Relaxed structures: BeIr on amorphous SiO2

The learned potential PET-MAD made the oxide and the electrode by melting and quenching. DFT then relaxed the atoms toward forces of 0.1 eV/Å.

A periodic stack of oxide and electrode (Be55Ir54O68Si34), relaxed in r2SCAN:
211
Lattice="10.5 0 0 0 10.5 0 0 0 26.1945" pbc="T T T"
Si 5.435 1.509 0.069
O 1.88 3.686 0.253
O 6.368 8.019 0.346
O 8.876 9.039 0.341
O 3.986 2.146 0.378
Si 2.15 7.823 0.369
Si 4.983 8.924 0.428
O 1.804 6.266 0.7
O 8.347 3.62 0.91
Si 7.78 8.209 1.165
O 6.42 1.826 1.312
Si 2.865 2.92 1.25
O 1.801 8.848 1.57
O 8.577 6.888 1.734
Si 7.753 2.481 1.962
O 4.67 9.216 1.987
O 1.887 1.934 2.077
O 8.821 1.303 2.33
O 3.572 3.925 2.321
O 7.325 9.041 2.472
Si 5.831 9.236 3.077
Si 1.53 9.306 3.111
O 10.451 9.777 3.118
Si 8.918 6.53 3.272
O 7.309 3.104 3.409
Si 9.535 0.55 3.597
Si 1.716 1.635 3.665
O 10.11 5.454 3.749
O 2.303 0.102 3.759
O 5.881 0.153 3.826
Si 3.539 4.004 3.944
O 7.549 6.053 4.001
O 2.106 8.034 3.955
O 5.518 7.998 4.049
O 0.165 1.599 4.169
O 9.582 7.663 4.308
O 3.166 5.525 4.4
O 2.498 2.834 4.454
O 4.976 3.618 4.546
O 8.398 0.151 4.723
Si 6.496 3.166 4.819
Si 2.666 6.948 5.021
Si 10.283 6.4 5.138
Si 6.811 0.243 5.16
Si 7.553 5.799 5.622
O 6.548 1.762 5.671
Si 5.485 8.005 5.661
O 7.142 4.258 5.828
O 1.247 6.555 5.803
O 3.885 7.613 5.935
O 6.192 9.474 6.056
O 9.095 5.985 6.203
O 6.46 6.838 6.242
Be 10.43 0.571 8.044
Be 2.959 2.985 8.064
Ir 9.853 8.836 8.055
Ir 1.981 9.905 8.313
Be 6.159 2.424 8.54
Be 8.511 10.48 8.617
Ir 4.003 1.163 8.853
Ir 7.399 8.309 9.049
Ir 1.406 1.823 9.141
Ir 4.494 4.218 9.073
Be 4.411 9.332 9.089
Be 9.482 4.472 9.23
Be 3.1 6.236 9.163
Ir 6.412 0.175 9.288
Ir 8.838 2.126 9.313
Ir 7.186 4.391 9.332
Be 1.051 8.352 9.505
Ir 5.45 6.672 9.586
Be 2.27 4.228 9.661
Be 9.559 7.812 10.058
Ir 0.9 6.201 10.211
Ir 10.227 10.323 10.286
Be 2.203 10.417 10.391
Be 7.574 6.65 10.54
Ir 3.083 8.169 10.47
Be 3.127 1.982 10.683
Ir 0.44 3.603 10.735
Ir 5.756 2.291 10.819
Be 5.95 8.732 10.793
Be 4.226 3.759 11.185
Be 6.222 5.047 11.171
Ir 7.859 0.674 11.327
Be 7.745 3.175 11.277
Ir 4.482 10.444 11.257
Ir 8.978 5.044 11.385
Ir 3.349 5.671 11.399
Be 9.701 1.826 11.51
Be 5.044 7.015 11.795
Ir 8.179 8.703 11.786
Ir 0.711 8.357 11.937
Ir 1.313 1.292 12.075
Be 2.276 3.689 12.065
Be 9.533 6.952 12.181
Be 2.632 9.742 12.377
Be 9.892 10.281 12.574
Be 5.944 0.704 12.797
Ir 3.836 2.123 12.829
Ir 1.014 5.652 12.76
Ir 7.152 6.432 12.871
Be 10.182 3.764 13.041
Ir 5.317 4.274 13.028
Be 7.816 1.894 13.081
Ir 3.097 7.674 13.245
Ir 5.779 8.678 13.182
Ir 7.954 3.93 13.671
Be 3.135 5.257 13.83
Be 9.461 8.422 13.791
Be 5.014 6.462 14.046
Ir 7.847 10.316 13.955
Ir 10.04 1.613 14.114
Ir 1.684 3.377 14.216
Ir 1.085 9.744 14.197
Ir 4.096 10.376 14.208
Be 2.038 1.22 14.306
Ir 9.317 6.178 14.335
Ir 5.965 2.118 14.635
Be 1.187 7.315 14.593
Be 6.924 5.737 15.037
Be 8.122 1.948 15.223
Be 3.702 2.278 15.25
Be 9.714 3.591 15.302
Be 2.951 8.796 15.325
Be 6.015 10.144 15.328
Ir 7.544 7.98 15.395
Be 9.686 10.158 15.42
Ir 4.968 4.572 15.585
Be 5.09 8.14 15.613
Ir 0.709 5.275 15.821
Ir 3.235 6.645 15.914
Be 9.87 7.613 15.987
Be 2.77 4.242 16.071
Be 7.749 0.16 16.34
Ir 7.505 3.857 16.304
Ir 2.601 0.357 16.434
Be 8.522 5.955 16.489
Ir 1.142 2.463 16.638
Ir 1.252 8.578 16.789
Ir 9.216 1.722 17.144
Be 0.482 0.259 17.348
Be 4.61 0.316 17.289
Ir 5.888 6.548 17.293
Ir 3.827 2.736 17.441
Ir 6.347 1.747 17.487
Be 9.848 4.169 17.548
Ir 6.346 9.281 17.457
Ir 9.2 9.337 17.47
Be 5.819 4.096 17.831
Be 3.972 5.304 17.781
Ir 3.844 8.578 17.798
Be 7.871 7.57 17.888
Ir 1.808 4.75 18.044
Ir 10.158 6.614 17.999
Be 2.125 6.929 18.109
Be 2.428 1.39 18.469
Be 7.991 3.053 18.456
Ir 8.003 5.261 18.544
Be 7.933 0.513 18.673
Be 0.41 8.626 18.895
Be 5.39 7.415 19.258
Si 5.823 1.413 19.714
O 2.641 0.6 19.822
Si 3.729 9.661 19.834
O 5.081 0.039 20.15
O 7.417 0.95 20.242
O 0.777 9.085 20.214
O 4.46 4.866 20.678
O 5.604 7.208 20.712
O 5.304 2.489 20.847
O 2.625 2.893 20.976
Si 2.426 1.328 21.31
Si 4.118 3.458 21.396
O 3.398 9.117 21.392
Si 0.299 9.787 21.53
O 9.299 10.299 21.472
Si 5.137 6.012 21.631
Si 7.81 0.243 21.681
O 1.053 0.72 21.848
O 6.967 9.379 21.856
O 3.599 0.965 22.367
O 6.326 5.285 22.57
O 3.93 6.364 22.705
O 0.491 8.731 22.75
Si 3.712 9.893 22.805
O 7.605 1.329 22.872
O 3.934 3.761 22.995
Si 6.58 8.89 23.347
O 5.104 9.545 23.533
Si 3.706 5.17 23.803
O 6.431 7.386 23.822
O 2.56 9.749 23.94
Si 6.398 5.808 24.14
Si 1.065 9.198 24.177
O 7.884 9.376 24.177
Si 7.622 1.924 24.38
O 8.553 3.24 24.443
O 2.24 5.285 24.481
O 4.981 5.34 24.833
O 10.436 10.22 24.758
O 6.098 2.149 24.912
O 7.626 5.449 25.154
Si 8.912 10.001 25.246
O 1.188 8.043 25.281
O 8.305 0.964 25.506
Si 8.721 4.324 25.65
O 10.237 4.949 25.66
Si 1.364 5.077 25.852
O 5.275 10.404 26.027
O 3.704 8.089 26.099

A periodic stack of oxide and electrode (Be55Ir54O68Si34), relaxed in r2SCAN:
211
Lattice="10.5 0 0 0 10.5 0 0 0 27.0326" pbc="T T T"
O 3.56 0.661 0.053
O 1.3 6.692 0.112
O 2.61 4.455 0.778
O 5.099 9.301 1.041
O 9.811 8.225 1.155
Si 6.506 8.553 1.207
Si 0.36 7.014 1.406
Si 4.07 10.488 1.411
O 7.647 9.661 1.452
O 10.098 5.602 1.675
O 9.925 0.323 1.782
O 1.621 2.151 1.833
Si 9.135 9.428 2.031
O 2.785 9.72 2.057
Si 2.351 3.599 2.158
O 4.781 1.107 2.333
Si 0.213 1.578 2.464
O 6.362 7.492 2.456
O 9.783 2.934 2.582
O 1.25 7.588 2.659
Si 10.223 4.493 2.875
O 3.721 3.361 2.969
O 3.784 7.415 3.026
O 1.334 4.411 3.135
Si 2.541 8.467 3.054
Si 4.531 2.095 3.604
Si 5.237 7.815 3.578
O 8.898 8.927 3.562
O 0.622 0.831 3.865
O 5.315 9.451 3.928
O 9.343 5.14 4.022
O 5.87 2.616 4.349
O 2.488 9.142 4.54
O 3.531 1.245 4.602
O 5.458 7.468 5.182
Si 8.658 8.757 5.165
O 7.052 4.911 5.293
Si 0.158 0.633 5.397
Si 8.574 5.5 5.395
Si 3.012 10.438 5.362
Si 5.656 9.089 5.513
O 8.691 7.159 5.559
O 10.021 2.054 5.72
Si 6.417 3.428 5.717
O 9.801 9.781 5.744
O 7.23 9.372 5.753
O 1.619 0.346 6.218
O 4.366 9.908 6.295
O 7.68 2.661 6.417
O 9.382 4.63 6.519
O 5.15 3.482 6.67
Si 9.255 2.979 6.87
Be 1.296 0.345 7.952
Be 4.595 3.136 8.01
Be 4.2 10.215 8.012
Be 3.413 7.167 8.517
Be 0.194 8.336 8.738
Ir 10.34 2.217 8.828
Be 1.144 4.247 8.825
Ir 2.867 1.63 8.922
Be 7.107 7.62 9.009
Be 8.511 3.691 9.21
Be 9.796 5.892 9.151
Ir 2.288 9.189 9.191
Ir 7.48 9.828 9.152
Ir 5.588 1.163 9.32
Be 5.428 6.126 9.319
Ir 3.424 4.813 9.378
Ir 5.016 8.553 9.398
Ir 1.389 6.556 9.522
Ir 10.145 10.302 9.694
Ir 7.656 5.673 9.831
Ir 5.907 3.752 9.912
Ir 8.062 1.724 10.135
Be 3.804 0.078 10.248
Be 1.49 2.707 10.338
Ir 9.191 7.816 10.389
Be 3.719 7.022 10.559
Ir 10.226 4.151 10.809
Be 5.926 10.115 10.848
Be 0.939 8.623 11.008
Ir 3.505 2.728 11.32
Be 2.049 4.741 11.257
Be 8.017 9.71 11.252
Ir 1.723 0.569 11.416
Be 10.15 1.73 11.374
Be 4.408 4.78 11.379
Be 0.246 6.309 11.355
Be 6.412 5.508 11.596
Be 7.944 3.662 11.676
Ir 6.629 7.787 11.664
Ir 6.086 2.067 11.86
Ir 4.167 8.935 12.003
Be 4.208 0.692 12.347
Ir 8.684 5.961 12.28
Ir 2.35 6.935 12.284
Ir 9.915 9.849 12.338
Be 8.275 1.186 12.496
Be 1.36 2.962 12.481
Be 4.726 6.444 12.859
Be 10.488 7.673 13.017
Ir 6.427 10.232 13.012
Ir 5.922 4.278 13.338
Ir 0.612 5.085 13.311
Be 0.411 1.187 13.409
Ir 3.271 4.63 13.401
Ir 1.843 9.202 13.364
Be 2.47 1.164 13.484
Ir 9.43 3.006 13.458
Be 6.904 6.403 13.638
Ir 8.248 8.477 13.905
Ir 4.323 2.341 14.056
Ir 5.536 8.072 14.193
Be 9.42 6.327 14.312
Ir 6.955 2.016 14.354
Be 3.307 7.087 14.426
Ir 4.037 10.277 14.566
Ir 9.222 0.534 14.771
Ir 1.562 2.997 14.839
Be 10.354 9.065 14.829
Ir 7.796 4.821 15.056
Ir 1.081 7.155 15.149
Be 6.342 10.116 15.329
Be 10.249 4.516 15.365
Ir 1.426 0.409 15.474
Be 2.231 5.257 15.462
Ir 4.79 5.705 15.529
Be 2.582 8.859 15.558
Be 8.614 2.862 15.729
Be 5.873 3.487 15.806
Be 3.634 3.654 15.781
Be 6.799 6.945 15.822
Be 8.278 9.197 16.116
Ir 9.082 7.025 16.291
Be 7.747 1.005 16.358
Ir 5.068 1.301 16.444
Ir 4.791 8.52 16.62
Be 2.874 7.086 16.832
Be 10.092 10.244 16.758
Ir 10.342 2.031 16.898
Be 3.176 10.26 17.077
Be 1.059 3.903 17.226
Ir 2.671 2.101 17.255
Ir 9.262 4.589 17.389
Ir 1.195 8.781 17.364
Ir 3.107 4.86 17.65
Ir 6.622 4.853 17.554
Be 4.842 6.46 17.715
Ir 6.725 10.097 17.661
Ir 0.8 6.186 17.763
Be 1.216 0.47 17.923
Ir 7.567 2.46 17.963
Ir 6.906 7.574 17.965
Ir 9.071 8.966 18.286
Be 8.904 0.687 18.357
Ir 4.98 3.004 18.415
Be 8.981 6.602 18.532
Be 9.628 2.966 18.841
Be 0.337 7.922 19.304
Be 6.28 1.176 19.406
Be 6.386 6.034 19.418
O 10.409 3.283 20.182
O 2.443 2.355 20.51
Si 4.065 2.742 20.499
O 6.234 0.25 20.597
O 0.334 0.766 20.967
Si 0.978 2.256 21.025
O 6.242 5.837 20.989
O 0.114 8.336 21.12
O 4.205 4.167 21.376
Si 10.216 4.263 21.546
O 4.499 1.755 21.756
O 8.611 4.303 21.751
O 0.27 5.771 21.792
Si 0.307 9.892 21.827
Si 5.421 0.449 21.945
Si 7.548 5.49 22.016
O 8.421 6.849 22.086
Si 5.104 5.183 22.159
Si 10.028 7.16 22.179
O 0.704 3.236 22.331
O 4.422 9.698 22.392
O 1.734 9.823 22.545
O 9.487 9.956 22.782
O 4.115 6.089 23.016
O 6.459 4.919 23.096
O 6.423 0.718 23.223
Si 3.121 9.571 23.347
O 10.257 7.745 23.688
O 2.965 8.12 24.052
Si 9.313 9.039 24.136
O 10.388 2.089 24.386
Si 3.898 6.863 24.428
O 7.871 8.384 24.448
O 3.206 0.152 24.519
Si 6.387 0.884 24.823
O 5.366 7.42 24.832
O 7.857 1.426 25.332
O 5.112 1.805 25.287
O 9.732 10.075 25.325
Si 9.468 1.202 25.446
Si 6.54 8.372 25.39
O 2.403 2.355 25.527
O 3.179 5.894 25.532
O 6.093 9.924 25.488
Si 3.596 1.259 25.607
Si 0.834 2.749 25.599
O 0.92 4.369 25.803
Si 2.019 5.345 26.565
O 10.322 1.937 26.681
O 6.867 7.788 26.863

A periodic stack of oxide and electrode (Be55Ir54O68Si34), relaxed in r2SCAN:
211
Lattice="10.5 0 0 0 10.5 0 0 0 27.5169" pbc="T T T"
Si 2.679 5.071 0.092
Si 1.257 9.337 0.102
O 0.664 7.86 0.204
O 0.319 1.879 0.434
Si 0.029 6.43 0.547
O 1.177 5.289 0.672
Si 3.63 2.528 1.246
O 3.525 4.163 1.156
O 6.047 8.027 1.183
O 1.213 10.152 1.499
Si 0.934 1.231 1.812
O 9.639 6.656 1.844
O 4.989 1.95 1.882
O 2.353 1.971 2.085
O 6.741 10.38 2.271
Si 6.498 8.77 2.554
Si 5.998 1.197 2.901
O 10.383 1.348 3.026
O 7.858 8.074 3.165
Si 9.107 7.008 3.318
O 6.951 2.365 3.506
O 5.174 8.642 3.507
O 8.617 5.588 3.908
O 5.214 0.61 4.183
O 10.373 7.454 4.259
Si 10.125 1.801 4.577
O 10.225 3.433 4.56
O 4.207 4.373 4.582
Si 4.546 9.693 4.589
O 2.945 10.012 4.663
Si 7.315 2.534 5.097
Si 9.244 4.637 5.065
O 2.027 5.94 5.149
O 8.615 1.488 5.191
O 0.795 1.077 5.429
O 3.248 1.964 5.558
Si 3.49 5.457 5.625
Si 0.639 6.766 5.559
Si 4.334 3.12 5.679
O 7.918 3.927 5.652
Si 2.334 0.616 5.752
O 5.849 2.551 5.875
O 5.038 9.189 6.044
O 10.115 5.571 6.056
O 4.339 6.747 6.08
O 0.943 7.826 6.691
O 3.657 4.218 6.8
Si 4.619 8.018 7.101
O 2.488 0.028 7.208
Be 1.017 7.703 8.186
Be 3.41 4.209 8.391
Be 2.761 9.725 8.419
Be 0.248 2.363 8.588
Be 0.675 4.824 8.576
Be 8.617 7.881 8.784
Be 5.985 1.13 8.88
Be 6.528 7.597 8.899
Be 6.889 3.787 9.026
Be 9.256 0.559 9.099
Ir 7.405 9.788 9.193
Ir 5.122 5.599 9.262
Ir 4.413 8.319 9.278
Ir 7.786 5.852 9.405
Ir 2.357 6.034 9.398
Ir 4.829 2.876 9.748
Ir 9.512 3.966 9.684
Ir 0.986 0.526 9.761
Ir 1.872 3.222 9.81
Ir 10.287 6.787 9.885
Be 9.848 9.139 10.08
Ir 7.634 1.915 10.229
Ir 1.787 8.614 10.217
Be 3.166 1.365 10.393
Be 9.996 1.953 10.506
Be 3.526 4.646 10.822
Be 3.931 6.712 10.804
Be 6.127 8.811 10.76
Ir 5.141 0.293 10.879
Be 0.901 4.942 10.924
Be 6.029 6.698 11.183
Ir 6.436 4.403 11.291
Ir 8.037 7.814 11.269
Be 7.828 10.227 11.266
Be 1.46 1.82 11.68
Be 5.88 2.247 11.778
Ir 8.965 5.421 11.785
Be 0.561 10.102 11.786
Be 10.497 7.828 11.936
Ir 2.067 6.628 12.094
Ir 4.385 8.386 12.146
Be 9.083 1.248 12.342
Ir 3.718 2.914 12.309
Be 7.973 3.136 12.298
Ir 10.314 3.252 12.287
Ir 2.778 0.15 12.396
Ir 4.52 5.57 12.84
Be 2.181 4.449 12.96
Be 0.304 5.48 13.018
Be 6.826 8.891 12.983
Ir 9.149 9.551 12.977
Be 4.918 10.373 13.082
Ir 6.97 0.83 13.175
Ir 7.089 6.029 13.295
Ir 0.405 0.951 13.793
Ir 6.133 3.488 13.76
Ir 1.267 8.784 13.757
Be 2.305 2.131 13.928
Be 3.29 7.311 13.919
Ir 9.454 7.134 13.979
Be 8.943 4.858 14.248
Ir 8.726 2.577 14.393
Ir 4.387 1.512 14.576
Ir 5.678 7.627 14.618
Ir 0.681 3.615 14.744
Ir 1.449 6.213 14.768
Ir 3.667 9.408 14.801
Be 8.786 0.404 14.921
Be 5.993 10.05 14.911
Ir 3.342 4.125 14.987
Be 10.162 9.16 15.243
Be 6.726 1.679 15.31
Be 5.566 5.299 15.27
Be 1.675 0.021 15.489
Ir 7.864 8.905 15.533
Be 7.295 3.956 15.763
Be 0.075 1.715 15.881
Be 1.892 8.215 15.941
Ir 7.874 6.186 15.963
Be 10.181 6.295 16.103
Ir 3.727 6.698 16.113
Be 9.355 3.924 16.317
Ir 5.35 3.125 16.414
Be 3.693 0.582 16.467
Be 1.526 4.758 16.548
Be 2.648 2.586 16.555
Ir 8.306 1.75 17.035
Ir 6.007 0.25 17.098
Ir 5.879 8.067 17.163
Ir 9.95 10.427 17.178
Ir 9.612 7.953 17.544
Ir 3.508 9.082 17.545
Ir 5.679 5.557 17.621
Ir 0.535 3.038 17.67
Be 7.748 9.482 17.732
Ir 1.842 0.66 17.782
Ir 1.593 6.742 17.75
Ir 3.28 4.438 17.962
Ir 7.594 3.994 18.071
Be 1.186 8.982 18.079
Ir 9.699 5.338 18.152
Be 7.653 6.818 18.17
Ir 4.281 1.748 18.36
Be 3.88 6.838 18.369
Be 6.778 1.776 18.818
Be 5.378 3.644 18.824
Be 2.322 2.617 18.922
Be 1.267 4.807 18.939
Be 0.071 7.104 19.384
O 7.508 1.167 20.243
O 9.961 2.277 20.607
Si 9.155 0.889 20.81
O 10.166 10.086 20.797
O 0.189 7.39 21.011
O 0.766 4.613 21.34
Si 6.907 0.949 21.825
Si 10.385 3.274 21.793
Si 10.446 8.869 21.845
O 5.983 10.122 21.78
Si 0.765 6.113 21.988
O 8.468 0.803 22.306
O 2.226 6.573 22.494
O 9.108 3.864 22.628
O 9.101 8.676 22.688
O 4.013 8.531 22.766
O 1.306 8.966 22.755
O 6.202 1.981 22.867
O 0.717 2.353 22.851
Si 5.351 9.376 23.092
O 10.194 6.153 23.195
Si 2.559 7.992 23.245
O 6.595 8.471 23.649
Si 9.515 4.836 23.872
Si 8.17 8.766 23.999
O 4.922 0.074 24.116
Si 5.546 1.575 24.32
Si 0.661 2.581 24.46
O 0.256 4.143 24.666
O 8.259 10.21 24.7
O 4.498 2.706 24.775
O 8.254 5.197 24.798
O 2.611 7.754 24.85
O 2.05 2.075 25.066
O 8.755 7.722 25.065
O 10.041 1.789 25.292
O 6.568 1.445 25.568
Si 3.276 2.771 25.832
Si 8.372 6.401 25.893
Si 7.538 0.248 26.048
O 4.913 8.048 26.146
O 2.803 4.273 26.194
Si 3.338 7.848 26.311
O 0.39 10.166 26.536
Si 10.112 1.072 26.735
O 7.032 6.719 26.707
O 6.879 9.476 26.755
O 9.573 5.973 26.856
O 8.57 0.839 27.13
Si 6.211 8.064 27.1
O 2.768 9.147 27.087
O 3.597 1.993 27.215
O 3.215 6.545 27.26

A periodic stack of oxide and electrode (Be55Ir54O68Si34), relaxed in r2SCAN:
211
Lattice="10.5 0 0 0 10.5 0 0 0 26.4983" pbc="T T T"
Si 7.428 3.951 0.179
O 6.093 4.879 0.229
O 3.552 8.789 0.16
O 0.155 2.915 0.646
Si 4.615 5.376 0.713
O 8.71 4.734 0.774
O 8.15 8.988 0.871
O 2.63 2.092 1.084
O 7.22 2.639 1.128
O 0.689 5.411 1.306
Si 10.1 4.224 1.421
O 4.555 6.788 1.542
Si 3.522 8.052 1.627
O 4.011 4.265 1.709
O 2.006 7.576 1.915
Si 3.633 2.763 2.142
O 4.967 1.853 2.161
Si 8.953 8.802 2.248
Si 0.77 6.658 2.34
O 9.86 7.468 2.291
Si 6.466 2.311 2.522
O 9.922 10.053 2.518
O 3.886 9.073 2.826
O 9.882 3.992 3.02
O 7.202 1.165 3.422
O 7.805 8.862 3.401
O 0.656 1.522 3.547
O 6.391 3.641 3.483
O 2.951 2.828 3.594
O 0.936 5.982 3.813
O 7.314 6.33 3.765
Si 10.43 0.139 3.93
Si 0.084 4.691 4.324
Si 6.98 7.84 4.288
Si 4.255 9.31 4.394
Si 1.733 2.282 4.502
O 4.779 0.331 4.6
O 5.502 8.274 4.647
O 0.856 9.628 4.748
Si 7.823 1.155 4.937
O 9.188 0.379 4.954
Si 6.54 3.517 5.097
O 0.987 3.607 5.104
Si 7.934 5.866 5.224
O 9.393 5.261 5.274
O 7.929 2.705 5.371
O 3.138 9.13 5.53
O 2.236 1.182 5.554
O 5.3 2.687 5.688
O 7.773 7.454 5.758
O 6.776 4.924 5.852
Si 5.158 1.096 5.974
Si 1.837 10.078 6.032
O 6.79 0.546 6.136
O 4.237 0.85 7.231
Be 7.823 7.815 7.308
Be 7.25 0.142 7.804
Ir 1.178 8.03 8.029
Ir 0.775 0.066 8.12
Ir 2.954 6.055 8.21
Be 3.038 1.074 8.289
Be 7.123 4.426 8.472
Ir 9.099 9.236 8.508
Be 6.17 6.374 8.551
Ir 6.467 8.624 8.841
Ir 0.523 5.688 9.043
Ir 8.423 6.439 9
Ir 5.276 0.459 9.117
Ir 9.179 1.293 9.115
Ir 1.081 2.447 9.219
Be 2.553 4.199 9.33
Ir 4.982 4.593 9.402
Ir 2.844 9.43 9.39
Ir 9.123 3.914 9.627
Be 10.318 7.847 9.728
Ir 6.774 2.581 9.88
Ir 4.426 7.217 9.87
Be 2.065 7.147 10.013
Be 7.406 10.489 10.032
Ir 3.829 2.38 10.164
Be 1.332 0.397 10.402
Be 7.072 5.014 10.397
Be 6.703 7.207 10.592
Be 4.939 9.419 10.602
Be 9.612 10.024 10.789
Be 10.219 2.231 11.037
Ir 0.817 4.351 11.238
Be 0.349 6.534 11.252
Be 1.932 2.219 11.371
Be 3.289 8.336 11.421
Be 4.865 5.79 11.495
Ir 8.821 7.732 11.465
Be 5.658 3.509 11.634
Be 3.131 4.129 11.642
Ir 0.966 8.781 11.63
Ir 5.667 0.858 11.668
Be 7.924 3.463 11.685
Be 9.104 5.319 11.714
Ir 8.371 1.114 11.823
Ir 3.06 0.139 11.902
Ir 2.476 6.298 12.31
Ir 5.593 8.181 12.449
Be 7.207 9.709 12.387
Ir 6.955 5.825 12.466
Ir 0.54 0.863 12.682
Be 3.978 2.099 12.803
Ir 9.695 3.256 13.176
Be 10.113 7.423 13.242
Be 0.597 5.13 13.388
Ir 1.939 3.118 13.497
Ir 4.584 4.372 13.474
Ir 9.208 9.599 13.521
Be 7.813 7.742 13.595
Ir 2.987 8.567 13.613
Be 4.703 10.283 13.566
Be 4.23 6.659 13.681
Ir 7.154 3.716 13.891
Be 0.909 9.228 13.862
Ir 8.164 1.392 14.472
Ir 8.96 5.643 14.463
Ir 2.852 0.715 14.626
Ir 5.534 1.741 14.571
Be 2.697 5.052 14.74
Ir 6.7 9.624 14.731
Be 0.336 2.114 14.849
Ir 6.169 6.697 14.847
Ir 1.07 6.79 14.839
Be 4.791 8.503 14.893
Be 3.532 2.88 15.198
Be 8.93 3.408 15.299
Be 9.958 8.325 15.344
Ir 0.347 0.028 15.6
Be 2.226 9.009 15.589
Be 5.272 4.381 15.746
Ir 0.56 4.326 15.896
Ir 3.479 6.989 15.919
Be 8.618 10.131 15.855
Be 4.885 0.037 16.02
Be 7.778 7.924 16.008
Ir 7.017 2.968 16.607
Ir 7.15 5.594 16.838
Ir 9.696 6.574 16.843
Ir 1.796 2.026 16.869
Ir 3.232 4.331 16.935
Be 1.623 6.029 17.11
Ir 9.59 2.042 17.157
Be 9.032 4.305 17.224
Ir 5.665 8.397 17.169
Ir 6.98 0.511 17.347
Be 4.977 6.172 17.29
Ir 1.255 8.215 17.336
Ir 3.002 10.218 17.367
Ir 4.475 2.061 17.586
Ir 9.271 9.032 17.651
Be 0.601 0.033 17.86
Be 0.633 3.527 17.926
Be 5.6 4.211 17.881
Be 3.526 8.047 17.936
Be 7.783 7.289 18.094
Be 5.025 10.287 18.277
Be 8.818 0.438 18.622
Be 7.843 2.479 18.568
Be 7.2 9.273 18.614
Be 2.479 1.203 18.938
O 5.417 4.47 19.46
Si 4.265 3.089 19.63
O 7.853 3.154 20.146
O 1.863 1.312 20.334
O 2.875 3.674 20.36
O 0.095 3.316 20.743
Si 6.38 3.875 20.662
Si 1.677 2.747 20.996
O 5.303 2.708 20.983
O 9.259 1.052 21.062
Si 9.153 2.68 21.139
O 0.126 9.138 21.177
O 8.631 6.959 21.378
O 6.706 5.119 21.61
Si 9.674 8.049 21.984
Si 9.896 10.386 22.003
Si 7.532 6.273 22.384
O 1.755 2.759 22.62
O 8.556 3.084 22.587
O 8.804 9.316 22.634
O 6.603 7.463 22.963
O 0.034 7.244 23.093
O 0.166 0.567 23.262
O 2.322 5.079 23.589
O 8.286 5.517 23.596
Si 1.467 3.732 23.86
Si 8.783 4.01 23.917
O 10.379 3.984 24.134
O 4.843 9.349 24.127
Si 6.191 8.388 24.224
O 3.149 7.45 24.301
Si 0.26 7.602 24.66
O 1.007 9.041 24.729
Si 0.364 0.016 24.795
Si 2.58 6.052 24.846
O 7.305 9.317 24.864
O 7.874 3.498 25.163
Si 4.128 8.341 25.214
O 2.047 3.25 25.285
O 1.104 6.456 25.403
O 5.524 7.459 25.41
O 9.348 7.768 25.423
O 9.453 10.44 25.572
O 1.292 0.91 25.719
Si 8.557 9.127 25.822
O 3.582 5.489 25.966
Si 1.504 2.308 26.474
